Relaxed surfaces of ScWSi (P-62m)

Miller indices refer to the conventional cell with roughly a = 7.0 Å, c = 3.6 Å. A slab's termination, or an adsorbate's site, needn't be the most stable one. Unless it was free, the lattice is the bulk crystal's, which may come from another functional.

A (10-10) slab with Sc2 beyond the crystal's formula (Sc8Si6W6, net moment 3.9 μB), relaxed in r2SCAN:
20
Lattice="3.6266 0 0 0 6.9275 0 0 0 28.1135" pbc="T T F"
Sc 1.813 5.418 7.692
Sc 1.813 2.094 8.707
Si 0 6.919 9.084
W 0 4.322 9.507
W 0 1.758 11.032
Sc 1.813 6.236 11.039
Si 1.813 3.505 11.073
W 0 4.352 12.611
Si 0 0.016 13.03
Sc 1.813 2.095 13.448
Sc 1.813 5.559 14.665
Si 0 3.479 15.083
W 0 0.888 15.502
Si 1.813 0.041 17.04
Sc 1.813 2.772 17.074
W 0 5.222 17.081
W 0 0.859 18.606
Si 0 3.456 19.03
Sc 1.813 5.558 19.407
Sc 1.813 1.955 20.422

A (10-10) slab with Sc4Si2 beyond the crystal's formula (Sc16Si14W12, net moment 4.2 μB), relaxed in r2SCAN:
42
Lattice="6.9275 0 0 0 7.2532 0 0 0 28.8985" pbc="T T F"
Si 3.577 0 7.505
Sc 5.467 1.838 8.025
Sc 5.467 5.415 8.025
Sc 2.078 1.831 9.058
Sc 2.078 5.422 9.058
Si 6.926 0 9.513
Si 6.916 3.627 9.476
W 4.266 0 9.893
W 4.342 3.627 9.921
W 1.749 0 11.437
Sc 6.233 1.823 11.439
W 1.728 3.627 11.431
Sc 6.233 5.43 11.439
Si 3.475 1.836 11.457
Si 3.475 5.417 11.457
W 4.347 0 12.951
W 4.352 3.627 13.009
Si 0.006 0 13.426
Si 0.01 3.627 13.439
Sc 2.085 1.813 13.843
Sc 2.085 5.44 13.843
Sc 5.549 1.813 15.056
Sc 5.549 5.44 15.056
Si 3.47 0 15.472
Si 3.474 3.627 15.46
W 0.883 0 15.948
W 0.888 3.627 15.889
Si 0.011 1.836 17.441
Si 0.011 5.417 17.441
W 5.212 0 17.462
Sc 2.769 1.823 17.459
W 5.192 3.627 17.468
Sc 2.769 5.43 17.459
W 0.802 0 19.005
W 0.879 3.627 18.977
Si 3.462 0 19.386
Si 3.452 3.627 19.423
Sc 5.541 1.831 19.841
Sc 5.541 5.422 19.841
Sc 2.003 1.838 20.873
Sc 2.003 5.415 20.873
Si 0.114 0 21.393

A (10-10) slab with Sc2Si2 beyond the crystal's formula (Sc8Si8W6), relaxed in r2SCAN:
22
Lattice="3.6266 0 0 0 6.9275 0 0 0 28.8985" pbc="T T F"
Si 0 3.581 7.497
Sc 1.813 5.496 7.944
Sc 1.813 2.058 9.029
Si 0 6.914 9.528
W 0 4.294 9.873
W 0 1.749 11.444
Si 1.813 3.476 11.436
Sc 1.813 6.223 11.466
W 0 4.314 12.985
Si 0 6.925 13.427
Sc 1.813 2.076 13.848
Sc 1.813 5.54 15.051
Si 0 3.461 15.472
W 0 0.85 15.913
Sc 1.813 2.76 17.433
Si 1.813 0.012 17.462
W 0 5.212 17.454
W 0 0.83 19.026
Si 0 3.451 19.37
Sc 1.813 5.522 19.869
Sc 1.813 2.032 20.954
Si 0 0.118 21.401

A (10-10) slab with Si2 beyond the crystal's formula (Sc14Si16W14), relaxed in r2SCAN:
44
Lattice="6.9275 0 0 0 7.2532 0 0 0 28.8985" pbc="T T F"
Si 3.669 3.782 7.443
Si 3.669 7.098 7.443
Sc 5.44 1.813 7.929
W 5.4 5.44 8.314
Sc 2.141 1.813 8.924
Sc 1.984 5.44 9.018
Si 6.919 0.004 9.47
Si 6.919 3.623 9.47
W 4.305 3.788 9.887
W 4.305 7.091 9.887
W 1.729 0.025 11.38
Si 3.49 1.813 11.406
Sc 6.229 1.813 11.423
W 1.729 3.602 11.38
Sc 6.238 5.44 11.519
Si 3.389 5.44 11.562
W 4.335 0.021 12.992
W 4.335 3.606 12.992
Si 6.924 0.022 13.427
Si 6.924 3.604 13.427
Sc 2.101 1.813 13.831
Sc 2.046 5.44 13.884
Sc 5.51 5.44 15.015
Sc 5.565 1.813 15.068
Si 3.46 0.022 15.472
Si 3.46 3.604 15.472
W 0.871 0.021 15.906
W 0.871 3.606 15.906
Si 6.852 5.44 17.336
Sc 2.774 5.44 17.38
W 5.193 0.025 17.518
Si 0.026 1.813 17.492
Sc 2.765 1.813 17.475
W 5.193 3.602 17.518
W 0.841 3.788 19.012
W 0.841 7.091 19.012
Si 3.455 0.004 19.429
Si 3.455 3.623 19.429
Sc 5.448 5.44 19.881
Sc 5.605 1.813 19.975
W 1.936 5.44 20.584
Sc 1.976 1.813 20.969
Si 0.205 3.782 21.456
Si 0.205 7.098 21.456

A (10-10) slab with Sc4Si4 beyond the crystal's formula (Sc8Si8W4, net moment 0.8 μB), relaxed in r2SCAN:
20
Lattice="3.6266 0 0 0 6.9275 0 0 0 28.8985" pbc="T T F"
Sc 1.813 5.295 8.247
Sc 1.813 2.093 9.145
Si 0 0.009 9.404
Si 0 4.165 10.16
W 0 1.653 11.35
Sc 1.813 6.173 11.425
Si 1.813 3.307 11.625
W 0 4.287 12.937
Si 0 6.862 13.432
Sc 1.813 1.976 13.937
Sc 1.813 5.44 14.961
Si 0 3.398 15.466
W 0 0.823 15.962
Si 1.813 6.771 17.273
Sc 1.813 2.709 17.473
W 0 5.116 17.549
Si 0 0.702 18.738
Si 0 3.473 19.494
Sc 1.813 5.556 19.754
Sc 1.813 1.831 20.652

A (10-10) slab with Sc4Si2 beyond the crystal's formula (Sc8Si6W4, net moment 1.8 μB), relaxed in r2SCAN:
18
Lattice="3.6266 0 0 0 6.9275 0 0 0 25.684" pbc="T T F"
Sc 1.813 1.85 7.483
Sc 0 4.426 7.824
Si 0 0.088 8.029
Si 1.813 3.547 9.639
W 0 1.84 9.908
Sc 1.813 6.242 9.917
W 0 4.194 11.288
Si 0 6.922 11.853
Sc 1.813 2.068 12.262
Sc 1.813 5.532 13.422
Si 0 3.458 13.831
W 0 0.73 14.396
Sc 1.813 2.778 15.767
W 0 5.304 15.776
Si 1.813 0.083 16.045
Si 0 3.551 17.654
Sc 0 0.962 17.86
Sc 1.813 5.313 18.2

A (10-10) slab with Sc2Si2 beyond the crystal's formula (Sc14Si14W12, net moment 8.2 μB), relaxed in r2SCAN:
40
Lattice="6.9275 0 0 0 7.2532 0 0 0 28.1135" pbc="T T F"
Sc 5.407 1.813 7.698
Si 5.619 5.44 8.216
Sc 2.089 1.813 8.7
Sc 2.07 5.44 8.681
Si 6.924 0.048 9.111
Si 6.924 3.578 9.111
W 4.314 3.672 9.512
W 4.314 7.208 9.512
W 1.727 3.632 11.007
W 1.727 7.248 11.007
Si 3.469 1.813 11.064
Sc 6.2 1.813 11.072
Si 3.463 5.44 11.093
Sc 6.242 5.44 11.083
W 4.355 0.007 12.591
W 4.355 3.619 12.591
Si 0.018 0.002 13.053
Si 0.018 3.625 13.053
Sc 2.098 1.813 13.449
Sc 2.094 5.44 13.455
Sc 5.562 1.813 14.664
Sc 5.558 5.44 14.658
Si 3.482 0.002 15.061
Si 3.482 3.625 15.061
W 0.892 0.007 15.523
W 0.892 3.619 15.523
Si 0.005 1.813 17.05
Sc 2.737 1.813 17.041
Si -0.001 5.44 17.021
Sc 2.778 5.44 17.031
W 5.19 3.632 17.107
W 5.19 7.248 17.107
W 0.851 3.672 18.602
W 0.851 7.208 18.602
Si 3.46 0.048 19.002
Si 3.46 3.578 19.002
Sc 5.552 1.813 19.414
Sc 5.533 5.44 19.433
Si 2.155 5.44 19.897
Sc 1.943 1.813 20.415
